Relaxed structures: I-42m Cu2ZnGeSe4(101) on R3m MoS2(0001)

2 cells of Cu2ZnGeSe4(101) on 8 of MoS2(0001), with [010] along [10-10]; the film is strained by +2.1% and −1.0% in the plane and −0.2% along its normal. The learned potential PET-MAD placed the film on the substrate, for up to three pairs of terminations. DFT then relaxed up to 6 Å on each side of the interface, with the rest of the substrate held and the rest of the film rigid, and the same atoms of each slab alone.

The interface (20 Cu, 10 Ge, 32 Mo, 64 S, 40 Se and 10 Zn atoms), relaxed in r2SCAN+rVV10:
176
Lattice="0 5.5037 0 -12.7102 0 0 0 0 61.44" pbc="T T F"
S -11.123 0.926 6.767
S -7.946 0.926 6.767
S -4.768 0.926 6.767
S -1.591 0.926 6.767
S -9.535 3.678 6.767
S -6.357 3.678 6.767
S -3.18 3.678 6.767
S -0.002 3.678 6.767
Mo -9.535 0.008 8.322
Mo -6.358 0.008 8.322
Mo -3.18 0.008 8.322
Mo -0.003 0.008 8.322
Mo -11.124 2.76 8.322
Mo -7.946 2.76 8.322
Mo -4.769 2.76 8.322
Mo -1.591 2.76 8.322
S -11.123 0.927 9.876
S -7.946 0.927 9.876
S -4.768 0.927 9.876
S -1.591 0.927 9.876
S -9.535 3.679 9.876
S -6.357 3.679 9.876
S -3.179 3.679 9.876
S -0.002 3.679 9.876
S -9.533 0 12.911
S -6.355 0 12.911
S -3.178 0 12.911
S 0 0 12.911
S -11.121 2.752 12.911
S -7.944 2.752 12.911
S -4.766 2.752 12.911
S -1.589 2.752 12.911
Mo -9.533 1.835 14.465
Mo -6.355 1.835 14.465
Mo -3.178 1.835 14.465
Mo 0 1.835 14.465
Mo -11.121 4.586 14.465
Mo -7.944 4.586 14.465
Mo -4.766 4.586 14.465
Mo -1.589 4.586 14.465
S -9.533 0 16.02
S -6.355 0 16.02
S -3.178 0 16.02
S 0 0 16.02
S -11.121 2.752 16.02
S -7.944 2.752 16.02
S -4.766 2.752 16.02
S -1.589 2.752 16.02
S -9.533 1.835 19.113
S -6.355 1.835 19.113
S -3.178 1.835 19.113
S 0 1.835 19.113
S -11.121 4.586 19.113
S -7.944 4.586 19.113
S -4.766 4.586 19.113
S -1.589 4.586 19.113
Mo -11.121 0.917 20.668
Mo -7.944 0.917 20.668
Mo -4.766 0.917 20.668
Mo -1.589 0.917 20.668
Mo -9.533 3.669 20.668
Mo -6.355 3.669 20.668
Mo -3.178 3.669 20.668
Mo 0 3.669 20.668
S -9.533 1.835 22.223
S -6.355 1.835 22.223
S -3.178 1.835 22.223
S 0 1.835 22.223
S -11.121 4.586 22.223
S -7.944 4.586 22.223
S -4.766 4.586 22.223
S -1.589 4.586 22.223
S -4.783 0.919 25.235
S -1.595 0.909 25.221
S -12.693 3.661 25.241
S -3.193 3.668 25.221
S -11.121 0.903 25.285
S -7.973 0.915 25.274
S -9.534 3.66 25.289
S -6.378 3.659 25.267
Mo -11.129 2.739 26.826
Mo -7.948 2.744 26.848
Mo -4.765 2.751 26.793
Mo -1.598 2.754 26.764
Mo -9.547 5.485 26.845
Mo -6.357 5.503 26.795
Mo -3.187 5.501 26.777
Mo -0.027 5.493 26.798
S -1.619 0.938 28.314
S -3.174 3.669 28.34
S -0.021 3.654 28.339
S -11.187 0.898 28.431
S -7.937 0.885 28.35
S -4.76 0.917 28.353
S -9.546 3.649 28.405
S -6.321 3.689 28.385
Cu -12.057 0.778 30.549
Cu -6.218 3.664 30.644
Se -1.172 4.864 30.99
Se -7.814 2.083 31.139
Zn -2.849 0.473 32.137
Zn -9.366 3.286 32.332
Se -5.085 4.941 32.268
Se -11.534 2.205 32.38
Cu -6.856 0.891 32.917
Cu -0.647 3.672 32.939
Se -2.518 2.317 33.651
Se -8.852 5.134 33.713
Ge -4.506 3.579 34.222
Ge -10.872 0.825 34.261
Se -6.408 2.249 34.823
Se -0.067 4.995 34.836
Cu -1.948 0.86 35.46
Cu -8.296 3.603 35.458
Se -10.131 2.199 36.091
Se -3.775 4.951 36.091
Zn -5.728 0.845 36.704
Zn -12.083 3.596 36.704
Se -1.328 2.212 37.335
Se -7.683 4.964 37.335
Cu -9.554 0.825 37.959
Cu -3.199 3.576 37.959
Se -5.076 2.245 38.623
Se -11.431 4.997 38.623
Ge -0.643 0.846 39.193
Ge -6.998 3.597 39.193
Se -8.931 2.256 39.766
Se -2.576 5.008 39.766
Cu -4.454 0.831 40.447
Cu -10.809 3.583 40.447
Se -12.668 2.199 41.058
Se -6.313 4.951 41.058
Zn -8.265 0.845 41.672
Zn -1.91 3.596 41.672
Se -3.865 2.212 42.303
Se -10.22 4.964 42.303
Cu -12.091 0.825 42.926
Cu -5.736 3.576 42.926
Se -7.613 2.245 43.59
Se -1.258 4.997 43.59
Ge -3.18 0.846 44.161
Ge -9.535 3.597 44.161
Se -11.469 2.256 44.734
Se -5.113 5.008 44.734
Cu -6.991 0.831 45.414
Cu -0.636 3.583 45.414
Se -2.495 2.199 46.026
Se -8.85 4.951 46.026
Zn -10.803 0.845 46.639
Zn -4.448 3.596 46.639
Se -6.402 2.212 47.27
Se -0.047 4.964 47.27
Cu -1.918 0.825 47.894
Cu -8.274 3.576 47.894
Se -10.15 2.245 48.558
Se -3.795 4.997 48.558
Ge -5.717 0.846 49.128
Ge -12.072 3.597 49.128
Se -1.259 2.234 49.723
Se -7.614 4.986 49.723
Cu -9.485 0.837 50.386
Cu -3.13 3.589 50.386
Se -4.972 2.162 50.99
Se -11.327 4.914 50.99
Zn -0.494 0.836 51.642
Zn -6.849 3.588 51.642
Se -8.903 2.293 52.217
Se -2.548 5.045 52.217
Cu -4.507 0.845 52.947
Cu -10.862 3.596 52.947
Ge -8.437 0.425 53.56
Ge -2.082 3.177 53.56
Se -12.685 2.163 53.659
Se -6.33 4.915 53.659
Se -3.842 2.398 54.688
Se -10.197 5.15 54.688

The strained slab of I-42m Cu2ZnGeSe4(101) alone (20 Cu, 10 Ge, 40 Se and 10 Zn atoms), relaxed in r2SCAN+rVV10:
80
Lattice="0 5.5037 0 -12.7102 0 0 0 0 38.4" pbc="T T F"
Se -7.856 2.001 7.179
Se -1.501 4.753 7.179
Cu -0.001 0.679 7.995
Cu -6.356 3.432 7.995
Zn -2.897 0.43 8.623
Zn -9.252 3.182 8.623
Se -11.558 2.325 9.019
Se -5.203 5.077 9.019
Cu -7.163 1.188 9.313
Cu -0.807 3.939 9.313
Se -2.551 2.338 10.127
Se -8.906 5.09 10.127
Ge -10.89 0.837 10.79
Ge -4.535 3.589 10.79
Se -6.451 2.25 11.348
Se -0.096 5.002 11.348
Cu -1.962 0.898 11.953
Cu -8.317 3.65 11.953
Se -10.121 2.199 12.619
Se -3.766 4.951 12.619
Zn -5.719 0.845 13.232
Zn -12.074 3.597 13.232
Se -1.318 2.213 13.863
Se -7.673 4.964 13.863
Cu -9.545 0.825 14.487
Cu -3.19 3.577 14.487
Se -5.067 2.245 15.151
Se -11.422 4.997 15.151
Ge -0.634 0.846 15.721
Ge -6.989 3.598 15.721
Se -8.922 2.257 16.294
Se -2.567 5.008 16.294
Cu -4.445 0.832 16.975
Cu -10.8 3.583 16.975
Se -12.659 2.199 17.587
Se -6.303 4.951 17.587
Zn -8.256 0.845 18.2
Zn -1.901 3.597 18.2
Se -3.856 2.213 18.831
Se -10.211 4.964 18.831
Cu -12.082 0.825 19.454
Cu -5.727 3.577 19.454
Se -7.604 2.245 20.118
Se -1.249 4.997 20.118
Ge -3.171 0.846 20.689
Ge -9.526 3.598 20.689
Se -11.459 2.257 21.262
Se -5.104 5.008 21.262
Cu -6.982 0.832 21.942
Cu -0.627 3.583 21.942
Se -2.486 2.199 22.554
Se -8.841 4.951 22.554
Zn -10.794 0.845 23.167
Zn -4.438 3.597 23.167
Se -6.393 2.213 23.799
Se -0.038 4.964 23.799
Cu -1.909 0.825 24.422
Cu -8.264 3.577 24.422
Se -10.141 2.245 25.086
Se -3.786 4.997 25.086
Ge -5.708 0.846 25.656
Ge -12.063 3.598 25.656
Se -1.25 2.234 26.251
Se -7.605 4.986 26.251
Cu -9.476 0.838 26.914
Cu -3.121 3.59 26.914
Se -4.963 2.162 27.518
Se -11.318 4.914 27.518
Zn -0.485 0.836 28.17
Zn -6.84 3.588 28.17
Se -8.894 2.294 28.745
Se -2.539 5.045 28.745
Cu -4.497 0.845 29.475
Cu -10.853 3.597 29.475
Ge -8.428 0.426 30.088
Ge -2.073 3.178 30.088
Se -12.676 2.163 30.187
Se -6.321 4.915 30.187
Se -3.833 2.398 31.216
Se -10.188 5.15 31.216

The interface (20 Cu, 10 Ge, 32 Mo, 64 S, 40 Se and 10 Zn atoms), relaxed in r2SCAN+rVV10:
176
Lattice="0 5.5037 0 -12.7102 0 0 0 0 61.44" pbc="T T F"
S -11.123 0.926 6.503
S -7.946 0.926 6.503
S -4.768 0.926 6.503
S -1.591 0.926 6.503
S -9.535 3.678 6.503
S -6.357 3.678 6.503
S -3.18 3.678 6.503
S -0.002 3.678 6.503
Mo -9.535 0.008 8.058
Mo -6.358 0.008 8.058
Mo -3.18 0.008 8.058
Mo -0.003 0.008 8.058
Mo -11.124 2.76 8.058
Mo -7.946 2.76 8.058
Mo -4.769 2.76 8.058
Mo -1.591 2.76 8.058
S -11.123 0.927 9.611
S -7.946 0.927 9.611
S -4.768 0.927 9.611
S -1.591 0.927 9.611
S -9.535 3.679 9.611
S -6.357 3.679 9.611
S -3.179 3.679 9.611
S -0.002 3.679 9.611
S -9.533 0 12.646
S -6.355 0 12.646
S -3.178 0 12.646
S 0 0 12.646
S -11.121 2.752 12.646
S -7.944 2.752 12.646
S -4.766 2.752 12.646
S -1.589 2.752 12.646
Mo -9.533 1.835 14.201
Mo -6.355 1.835 14.201
Mo -3.178 1.835 14.201
Mo 0 1.835 14.201
Mo -11.121 4.586 14.201
Mo -7.944 4.586 14.201
Mo -4.766 4.586 14.201
Mo -1.589 4.586 14.201
S -9.533 0 15.756
S -6.355 0 15.756
S -3.178 0 15.756
S 0 0 15.756
S -11.121 2.752 15.756
S -7.944 2.752 15.756
S -4.766 2.752 15.756
S -1.589 2.752 15.756
S -9.533 1.835 18.849
S -6.355 1.835 18.849
S -3.178 1.835 18.849
S 0 1.835 18.849
S -11.121 4.586 18.849
S -7.944 4.586 18.849
S -4.766 4.586 18.849
S -1.589 4.586 18.849
Mo -11.121 0.917 20.403
Mo -7.944 0.917 20.403
Mo -4.766 0.917 20.403
Mo -1.589 0.917 20.403
Mo -9.533 3.669 20.403
Mo -6.355 3.669 20.403
Mo -3.178 3.669 20.403
Mo 0 3.669 20.403
S -9.533 1.835 21.959
S -6.355 1.835 21.959
S -3.178 1.835 21.959
S 0 1.835 21.959
S -11.121 4.586 21.959
S -7.944 4.586 21.959
S -4.766 4.586 21.959
S -1.589 4.586 21.959
S -11.125 0.903 24.998
S -7.944 0.901 24.995
S -4.764 0.904 25.001
S -1.591 0.909 25
S -9.532 3.649 25
S -6.357 3.651 25
S -3.18 3.662 25
S 0.001 3.66 25
Mo -1.591 2.748 26.549
Mo -9.535 5.486 26.546
Mo -6.355 5.488 26.548
Mo -11.122 2.735 26.552
Mo -7.945 2.733 26.556
Mo -4.767 2.739 26.552
Mo -3.178 5.494 26.557
Mo -0.001 5.494 26.555
S -11.12 0.9 28.11
S -7.946 0.888 28.092
S -4.769 0.906 28.115
S -1.59 0.922 28.096
S -12.707 3.656 28.107
S -9.535 3.653 28.11
S -6.354 3.655 28.105
S -3.182 3.657 28.11
Se -7.603 2.295 31.125
Se -1.285 4.94 31.065
Se -11.565 1.939 31.892
Se -5.226 4.668 31.879
Ge -3.132 0.24 32.051
Ge -9.483 3.026 32.098
Cu -7.016 0.533 32.654
Cu -0.666 3.269 32.676
Se -2.683 2.112 33.397
Se -9.042 4.913 33.413
Zn -4.747 3.402 33.95
Zn -11.116 0.667 33.967
Se -6.612 1.945 34.59
Se -0.261 4.698 34.591
Cu -2.107 0.628 35.191
Cu -8.457 3.391 35.177
Se -10.337 2.04 35.876
Se -3.987 4.781 35.87
Ge -5.886 0.632 36.457
Ge -12.241 3.383 36.457
Se -1.464 2.042 37.03
Se -7.819 4.794 37.03
Cu -9.697 0.617 37.711
Cu -3.342 3.369 37.711
Se -5.201 1.985 38.323
Se -11.556 4.737 38.323
Zn -0.798 0.631 38.936
Zn -7.153 3.382 38.936
Se -9.108 1.998 39.567
Se -2.753 4.75 39.567
Cu -4.624 0.611 40.191
Cu -10.979 3.362 40.191
Se -0.146 2.031 40.855
Se -6.501 4.783 40.855
Ge -8.423 0.632 41.425
Ge -2.068 3.383 41.425
Se -4.001 2.042 41.998
Se -10.356 4.794 41.998
Cu -12.234 0.617 42.678
Cu -5.879 3.369 42.678
Se -7.738 1.985 43.29
Se -1.383 4.737 43.29
Zn -3.336 0.631 43.904
Zn -9.691 3.382 43.904
Se -11.645 1.998 44.535
Se -5.29 4.75 44.535
Cu -7.161 0.611 45.158
Cu -0.806 3.362 45.158
Se -2.683 2.031 45.822
Se -9.038 4.783 45.822
Ge -10.96 0.632 46.393
Ge -4.605 3.383 46.393
Se -6.538 2.042 46.966
Se -0.183 4.794 46.966
Cu -2.061 0.617 47.646
Cu -8.416 3.369 47.646
Se -10.275 1.985 48.258
Se -3.92 4.737 48.258
Zn -5.873 0.631 48.871
Zn -12.228 3.382 48.871
Se -1.472 1.998 49.502
Se -7.827 4.75 49.502
Cu -9.627 0.687 50.192
Cu -3.272 3.439 50.192
Se -5.152 2.043 50.75
Se -11.507 4.794 50.75
Ge -0.701 0.628 51.324
Ge -7.056 3.38 51.324
Se -9.03 2.141 51.998
Se -2.675 4.893 51.998
Cu -4.44 0.988 52.801
Cu -10.795 3.739 52.801
Se -0.033 2.119 53.08
Se -6.388 4.871 53.08
Zn -8.684 0.216 53.489
Zn -2.329 2.968 53.489
Cu -11.611 0.461 54.115
Cu -5.256 3.212 54.115
Se -3.734 1.808 54.936
Se -10.089 4.56 54.936

The strained slab of I-42m Cu2ZnGeSe4(101) alone (20 Cu, 10 Ge, 40 Se and 10 Zn atoms), relaxed in r2SCAN+rVV10:
80
Lattice="0 5.5037 0 -12.7102 0 0 0 0 38.4" pbc="T T F"
Se -7.694 2.207 7.235
Se -1.339 4.959 7.235
Se -11.582 1.955 8.202
Se -5.227 4.707 8.202
Ge -3.12 0.242 8.333
Ge -9.476 2.994 8.334
Cu -7.037 0.604 8.914
Cu -0.682 3.356 8.913
Se -2.661 2.122 9.664
Se -9.016 4.874 9.664
Zn -11.085 0.648 10.24
Zn -4.73 3.4 10.24
Se -6.603 1.959 10.87
Se -0.248 4.711 10.87
Cu -2.094 0.642 11.464
Cu -8.449 3.394 11.464
Se -10.319 2.038 12.151
Se -3.964 4.79 12.151
Ge -5.864 0.64 12.734
Ge -12.219 3.392 12.734
Se -1.442 2.051 13.307
Se -7.797 4.802 13.307
Cu -9.675 0.626 13.988
Cu -3.32 3.377 13.988
Se -5.178 1.993 14.6
Se -11.534 4.745 14.6
Zn -0.776 0.639 15.213
Zn -7.131 3.391 15.213
Se -9.086 2.007 15.844
Se -2.731 4.759 15.844
Cu -4.602 0.619 16.467
Cu -10.957 3.371 16.467
Se -0.124 2.039 17.131
Se -6.479 4.791 17.131
Ge -8.401 0.64 17.702
Ge -2.046 3.392 17.702
Se -3.979 2.051 18.275
Se -10.334 4.802 18.275
Cu -12.212 0.626 18.955
Cu -5.857 3.377 18.955
Se -7.716 1.993 19.567
Se -1.361 4.745 19.567
Zn -3.313 0.639 20.181
Zn -9.668 3.391 20.181
Se -11.623 2.007 20.812
Se -5.268 4.759 20.812
Cu -7.139 0.619 21.435
Cu -0.784 3.371 21.435
Se -2.661 2.039 22.099
Se -9.016 4.791 22.099
Ge -10.938 0.64 22.669
Ge -4.583 3.392 22.669
Se -6.516 2.051 23.243
Se -0.161 4.802 23.243
Cu -2.039 0.626 23.923
Cu -8.394 3.377 23.923
Se -10.253 1.993 24.535
Se -3.898 4.745 24.535
Zn -5.851 0.639 25.148
Zn -12.206 3.391 25.148
Se -1.45 2.007 25.779
Se -7.805 4.759 25.779
Cu -9.605 0.695 26.469
Cu -3.25 3.447 26.469
Se -5.13 2.051 27.027
Se -11.485 4.803 27.027
Ge -0.678 0.636 27.6
Ge -7.033 3.388 27.6
Se -9.008 2.15 28.275
Se -2.653 4.901 28.275
Cu -4.418 0.996 29.078
Cu -10.773 3.747 29.078
Se -0.011 2.128 29.357
Se -6.366 4.88 29.357
Zn -8.662 0.224 29.765
Zn -2.307 2.976 29.765
Cu -11.589 0.469 30.392
Cu -5.234 3.221 30.392
Se -3.712 1.816 31.213
Se -10.067 4.568 31.213
